Relaxed structures from a DFT study of GaMe3 adsorbed on Si(100)-(2×1), with one F on each dimer atom

They can include metastable forms and reference structures, such as a clean host or a free molecule. Learned potentials proposed many of the starting structures, and made any amorphous part.

A slab (C3F8GaH25Si56), relaxed in r2SCAN+rVV10 with the first 32 atoms held:
93
Lattice="10.8715 0 0 0 10.8715 0 0 0 31" pbc="T T F"
H 0.805 0.805 5.004
H 6.24 0.804 5
H 1.912 1.912 5.004
H 7.35 1.914 5
H 3.523 3.523 5.004
H 8.957 3.522 5
H 4.63 4.63 5.004
H 10.068 4.632 5
H 0.804 6.24 5
H 6.241 6.241 5.004
H 7.348 7.348 5.004
H 1.914 7.35 5
H 3.522 8.957 5
H 8.959 8.959 5.004
H 4.632 10.068 5
H 10.066 10.066 5.004
Si 0 0 5.927
Si 5.436 0 5.927
Si 2.718 2.718 5.927
Si 8.154 2.718 5.927
Si 0 5.436 5.927
Si 5.436 5.436 5.927
Si 2.718 8.154 5.927
Si 8.154 8.154 5.927
Si 4.077 1.359 7.286
Si 9.513 1.359 7.286
Si 1.359 4.077 7.286
Si 6.795 4.077 7.286
Si 4.077 6.795 7.286
Si 9.513 6.795 7.286
Si 1.359 9.513 7.286
Si 6.795 9.513 7.286
Si 8.14 0.014 8.641
Si 5.451 2.703 8.642
Si 10.854 2.739 8.642
Si 8.174 5.419 8.642
Si 2.695 5.459 8.644
Si 0.024 8.13 8.645
Si 5.415 8.171 8.642
Si 2.735 10.851 8.643
Si 1.358 1.359 9.932
Si 4.07 4.084 9.933
Si 6.795 6.796 9.932
Si 9.52 9.506 9.934
Si 6.796 1.358 10.052
Si 9.528 4.093 10.065
Si 1.36 6.794 10.081
Si 4.061 9.497 10.065
Si 2.708 2.728 11.261
Si 5.427 5.446 11.261
Si 8.165 8.142 11.262
Si 0.012 10.861 11.262
Si 8.164 2.726 11.424
Si 5.429 10.862 11.424
Si 0.007 5.445 11.489
Si 2.709 8.148 11.488
Si 9.567 1.319 12.691
Si 4.025 1.397 12.69
Si 6.757 4.129 12.69
Si 6.835 9.459 12.692
Si 1.414 4.022 12.766
Si 4.132 6.74 12.765
Si 9.461 6.855 12.769
Si 1.299 9.564 12.768
Si 2.231 0.516 13.924
Si 0.499 2.188 13.923
Si 4.984 3.171 13.883
Si 3.286 4.869 13.918
Si 7.638 5.923 13.924
Si 5.965 7.655 13.923
Si 10.307 8.719 13.941
Si 8.609 10.416 13.884
H 0.14 5.754 15.064
H 2.408 8.023 15.078
F 2.64 0.249 15.448
F 5.365 2.789 15.39
F 7.904 5.514 15.448
F 8.215 10.811 15.386
F 0.104 2.456 15.452
F 3.049 5.108 15.507
F 5.695 8.05 15.451
F 10.547 8.481 15.507
C 0.116 5.64 16.157
C 2.515 8.039 16.172
H 0.013 4.582 16.392
H 3.572 8.142 16.414
H 10.09 6.148 16.51
H 2.004 8.935 16.528
Ga 1.721 6.43 16.975
C 2.396 5.737 18.674
H 2.244 4.66 18.751
H 3.457 5.954 18.803
H 1.862 6.203 19.506

A slab (C3F8GaH25Si56), relaxed in r2SCAN+rVV10 with the first 32 atoms held:
93
Lattice="10.8715 0 0 0 10.8715 0 0 0 31" pbc="T T F"
H 0.805 0.805 5.004
H 6.24 0.804 5
H 1.912 1.912 5.004
H 7.35 1.914 5
H 3.523 3.523 5.004
H 8.957 3.522 5
H 4.63 4.63 5.004
H 10.068 4.632 5
H 0.804 6.24 5
H 6.241 6.241 5.004
H 7.348 7.348 5.004
H 1.914 7.35 5
H 3.522 8.957 5
H 8.959 8.959 5.004
H 4.632 10.068 5
H 10.066 10.066 5.004
Si 0 0 5.927
Si 5.436 0 5.927
Si 2.718 2.718 5.927
Si 8.154 2.718 5.927
Si 0 5.436 5.927
Si 5.436 5.436 5.927
Si 2.718 8.154 5.927
Si 8.154 8.154 5.927
Si 4.077 1.359 7.286
Si 9.513 1.359 7.286
Si 1.359 4.077 7.286
Si 6.795 4.077 7.286
Si 4.077 6.795 7.286
Si 9.513 6.795 7.286
Si 1.359 9.513 7.286
Si 6.795 9.513 7.286
Si 8.14 0.014 8.641
Si 5.451 2.703 8.642
Si 10.854 2.74 8.643
Si 8.175 5.419 8.643
Si 2.694 5.458 8.644
Si 0.023 8.13 8.645
Si 5.416 8.171 8.642
Si 2.735 10.852 8.642
Si 1.359 1.361 9.932
Si 4.069 4.082 9.934
Si 6.797 6.796 9.932
Si 9.518 9.504 9.934
Si 6.797 1.359 10.052
Si 9.53 4.095 10.067
Si 1.356 6.79 10.081
Si 4.063 9.498 10.063
Si 2.706 2.729 11.266
Si 5.428 5.444 11.257
Si 8.166 8.14 11.267
Si 0.01 10.863 11.257
Si 8.165 2.728 11.424
Si 5.43 10.862 11.424
Si 0.005 5.445 11.498
Si 2.708 8.145 11.479
Si 9.568 1.319 12.69
Si 4.027 1.397 12.691
Si 6.758 4.132 12.69
Si 6.835 9.46 12.693
Si 1.413 4.02 12.777
Si 4.13 6.739 12.755
Si 9.461 6.858 12.781
Si 1.3 9.563 12.754
Si 2.235 0.506 13.919
Si 0.502 2.177 13.926
Si 4.986 3.171 13.882
Si 3.291 4.871 13.919
Si 7.63 5.929 13.929
Si 5.954 7.659 13.921
Si 10.314 8.729 13.941
Si 8.609 10.419 13.884
H 0.29 5.906 14.871
H 2.525 8.119 15.272
F 2.64 0.213 15.439
F 5.37 2.789 15.389
F 5.655 8.055 15.444
F 8.215 10.816 15.385
F 0.106 2.422 15.46
F 3.08 5.128 15.51
F 7.881 5.517 15.456
F 10.584 8.521 15.506
C 0.159 5.675 15.937
H 0.051 4.598 16.055
H 10.098 6.14 16.259
C 2.541 8.042 16.368
H 3.576 8.114 16.698
H 2.007 8.913 16.751
Ga 1.681 6.384 16.97
H 1.915 4.472 18.662
C 2.173 5.532 18.658
H 3.241 5.636 18.858
H 1.639 6.005 19.486

A slab (C3F8GaH25Si56), relaxed in r2SCAN+rVV10 with the first 32 atoms held:
93
Lattice="10.8715 0 0 0 10.8715 0 0 0 31" pbc="T T F"
H 0.805 0.805 5.004
H 6.24 0.804 5
H 1.912 1.912 5.004
H 7.35 1.914 5
H 3.523 3.523 5.004
H 8.957 3.522 5
H 4.63 4.63 5.004
H 10.068 4.632 5
H 0.804 6.24 5
H 6.241 6.241 5.004
H 7.348 7.348 5.004
H 1.914 7.35 5
H 3.522 8.957 5
H 8.959 8.959 5.004
H 4.632 10.068 5
H 10.066 10.066 5.004
Si 0 0 5.927
Si 5.436 0 5.927
Si 2.718 2.718 5.927
Si 8.154 2.718 5.927
Si 0 5.436 5.927
Si 5.436 5.436 5.927
Si 2.718 8.154 5.927
Si 8.154 8.154 5.927
Si 4.077 1.359 7.286
Si 9.513 1.359 7.286
Si 1.359 4.077 7.286
Si 6.795 4.077 7.286
Si 4.077 6.795 7.286
Si 9.513 6.795 7.286
Si 1.359 9.513 7.286
Si 6.795 9.513 7.286
Si 8.137 0.022 8.643
Si 5.455 2.705 8.643
Si 10.85 2.735 8.643
Si 8.166 5.417 8.643
Si 2.701 5.459 8.644
Si 0.028 8.135 8.641
Si 5.413 8.171 8.644
Si 2.738 10.845 8.641
Si 1.354 1.346 9.924
Si 4.083 4.088 9.937
Si 6.784 6.79 9.936
Si 9.525 9.518 9.924
Si 6.794 1.364 10.065
Si 9.506 4.077 10.063
Si 1.371 6.804 10.073
Si 4.07 9.503 10.075
Si 2.72 2.707 11.229
Si 8.162 8.154 11.229
Si 5.426 5.447 11.295
Si 0.008 10.863 11.274
Si 5.432 0 11.445
Si 10.87 5.442 11.437
Si 8.146 2.724 11.463
Si 2.723 8.152 11.498
Si 9.563 1.308 12.723
Si 4.014 1.41 12.708
Si 1.407 4.011 12.676
Si 9.458 6.855 12.7
Si 6.86 9.457 12.685
Si 6.738 4.135 12.753
Si 4.136 6.749 12.802
Si 1.306 9.568 12.771
Si 2.211 0.531 13.94
Si 0.495 2.232 13.913
Si 4.927 3.197 13.935
Si 3.194 4.891 13.911
Si 7.681 5.94 13.938
Si 5.99 7.676 13.945
Si 10.342 8.654 13.931
Si 8.642 10.373 13.914
F 0.117 2.649 15.412
F 5.291 2.748 15.427
F 2.637 5.163 15.413
F 8.158 5.556 15.417
H 2.951 8.018 15.352
F 5.73 8.205 15.432
F 10.644 8.239 15.448
F 8.235 10.755 15.415
F 2.606 0.243 15.463
H 5.402 5.583 15.899
C 2.906 8.115 16.445
H 1.893 8.412 16.713
H 3.588 8.924 16.711
C 5.215 5.663 16.979
Ga 3.427 6.424 17.311
H 5.333 4.665 17.402
H 6.007 6.303 17.373
H 1.196 5.684 18.309
C 2.237 5.611 18.632
H 2.476 4.563 18.814
H 2.316 6.141 19.585

A slab (C3F8GaH25Si56), relaxed in r2SCAN+rVV10 with the first 32 atoms held:
93
Lattice="10.8715 0 0 0 10.8715 0 0 0 31" pbc="T T F"
H 0.805 0.805 5.004
H 6.24 0.804 5
H 1.912 1.912 5.004
H 7.35 1.914 5
H 3.523 3.523 5.004
H 8.957 3.522 5
H 4.63 4.63 5.004
H 10.068 4.632 5
H 0.804 6.24 5
H 6.241 6.241 5.004
H 7.348 7.348 5.004
H 1.914 7.35 5
H 3.522 8.957 5
H 8.959 8.959 5.004
H 4.632 10.068 5
H 10.066 10.066 5.004
Si 0 0 5.927
Si 5.436 0 5.927
Si 2.718 2.718 5.927
Si 8.154 2.718 5.927
Si 0 5.436 5.927
Si 5.436 5.436 5.927
Si 2.718 8.154 5.927
Si 8.154 8.154 5.927
Si 4.077 1.359 7.286
Si 9.513 1.359 7.286
Si 1.359 4.077 7.286
Si 6.795 4.077 7.286
Si 4.077 6.795 7.286
Si 9.513 6.795 7.286
Si 1.359 9.513 7.286
Si 6.795 9.513 7.286
Si 8.14 0.014 8.641
Si 5.45 2.703 8.642
Si 10.854 2.74 8.643
Si 8.175 5.419 8.643
Si 2.694 5.459 8.644
Si 0.023 8.13 8.645
Si 5.416 8.171 8.642
Si 2.735 10.852 8.642
Si 1.359 1.361 9.932
Si 4.069 4.082 9.933
Si 6.796 6.796 9.932
Si 9.518 9.505 9.934
Si 6.797 1.359 10.052
Si 9.529 4.095 10.067
Si 1.357 6.791 10.081
Si 4.062 9.498 10.063
Si 2.706 2.729 11.265
Si 5.427 5.445 11.258
Si 8.166 8.14 11.265
Si 0.011 10.862 11.258
Si 8.165 2.727 11.424
Si 5.429 10.862 11.423
Si 0.005 5.445 11.496
Si 2.708 8.146 11.482
Si 9.567 1.319 12.69
Si 4.026 1.397 12.69
Si 6.757 4.131 12.69
Si 6.834 9.46 12.692
Si 1.413 4.02 12.775
Si 4.13 6.739 12.758
Si 9.461 6.857 12.779
Si 1.299 9.563 12.757
Si 2.234 0.508 13.92
Si 0.501 2.179 13.926
Si 4.985 3.171 13.883
Si 3.289 4.87 13.92
Si 7.63 5.927 13.928
Si 5.956 7.659 13.921
Si 10.312 8.727 13.941
Si 8.608 10.419 13.884
H 0.249 5.868 14.903
H 2.496 8.093 15.213
F 2.64 0.222 15.441
F 5.369 2.789 15.39
F 5.667 8.055 15.445
F 8.214 10.815 15.385
F 0.105 2.427 15.459
F 3.071 5.121 15.511
F 7.882 5.516 15.454
F 10.573 8.513 15.507
C 0.142 5.666 15.978
H 0.035 4.592 16.125
H 10.088 6.14 16.307
C 2.534 8.04 16.31
H 3.575 8.117 16.62
H 2.01 8.921 16.686
Ga 1.68 6.399 16.966
H 1.896 4.556 18.742
C 2.208 5.598 18.669
H 3.289 5.653 18.81
H 1.745 6.141 19.497

A slab (C3F8GaH25Si56), relaxed in r2SCAN+rVV10 with the first 32 atoms held:
93
Lattice="10.8715 0 0 0 10.8715 0 0 0 31" pbc="T T F"
H 0.805 0.805 5.004
H 6.24 0.804 5
H 1.912 1.912 5.004
H 7.35 1.914 5
H 3.523 3.523 5.004
H 8.957 3.522 5
H 4.63 4.63 5.004
H 10.068 4.632 5
H 0.804 6.24 5
H 6.241 6.241 5.004
H 7.348 7.348 5.004
H 1.914 7.35 5
H 3.522 8.957 5
H 8.959 8.959 5.004
H 4.632 10.068 5
H 10.066 10.066 5.004
Si 0 0 5.927
Si 5.436 0 5.927
Si 2.718 2.718 5.927
Si 8.154 2.718 5.927
Si 0 5.436 5.927
Si 5.436 5.436 5.927
Si 2.718 8.154 5.927
Si 8.154 8.154 5.927
Si 4.077 1.359 7.286
Si 9.513 1.359 7.286
Si 1.359 4.077 7.286
Si 6.795 4.077 7.286
Si 4.077 6.795 7.286
Si 9.513 6.795 7.286
Si 1.359 9.513 7.286
Si 6.795 9.513 7.286
Si 2.73 0 8.638
Si 8.133 0.022 8.643
Si 5.462 2.693 8.643
Si 10.86 2.735 8.646
Si 8.166 5.419 8.646
Si 2.696 5.456 8.639
Si 0.017 8.135 8.644
Si 5.425 8.157 8.641
Si 4.077 4.075 9.919
Si 9.508 9.514 9.932
Si 1.375 1.381 9.961
Si 6.78 6.771 9.962
Si 4.083 9.524 10.021
Si 6.802 1.362 10.077
Si 9.511 4.074 10.056
Si 1.354 6.788 10.065
Si 10.868 0.013 11.256
Si 2.757 2.746 11.296
Si 5.406 5.395 11.295
Si 8.151 8.144 11.261
Si 2.723 8.188 11.4
Si 5.43 10.853 11.432
Si 8.16 2.734 11.466
Si 10.866 5.416 11.455
Si 9.571 1.31 12.738
Si 4.041 1.392 12.719
Si 4.127 6.796 12.675
Si 9.461 6.842 12.723
Si 1.289 9.55 12.695
Si 6.861 9.472 12.721
Si 1.423 4.021 12.75
Si 6.715 4.104 12.765
Si 2.229 0.455 13.893
Si 0.526 2.189 13.938
Si 7.646 5.941 13.913
Si 5.941 7.667 13.904
Si 10.36 8.658 13.915
Si 8.675 10.36 13.922
Si 2.627 5.606 14.027
Si 5.533 2.554 14.143
F 6.704 1.418 14.347
F 1.454 6.663 14.394
F 2.637 0.009 15.386
F 8.022 5.588 15.44
F 5.521 8.004 15.425
F 0.183 2.575 15.466
F 10.66 8.386 15.467
F 8.391 10.63 15.479
H 4.442 4.954 15.559
C 3.385 5.216 15.688
H 2.844 4.446 16.24
H 3.365 6.142 16.27
Ga 5.038 2.907 16.515
H 2.568 2.145 16.814
H 7.474 3.42 17.132
C 3.479 2.142 17.409
H 6.456 4.817 17.439
C 6.502 3.729 17.517
H 3.697 1.102 17.661
H 3.306 2.688 18.339
H 6.424 3.452 18.569

The free adsorbate (C3GaH9), relaxed in r2SCAN+rVV10:
13
C3GaH9
Ga 0.036 -0.035 -0.015
C 0.838 1.559 -0.828
H 0.824 1.506 -1.918
H 1.862 1.731 -0.497
H 0.25 2.437 -0.546
C -1.555 -0.828 -0.842
H -2.434 -0.24 -0.563
H -1.731 -1.854 -0.52
H -1.494 -0.805 -1.932
C 0.756 -0.767 1.655
H 0.614 -1.846 1.725
H 1.814 -0.536 1.785
H 0.22 -0.319 2.497
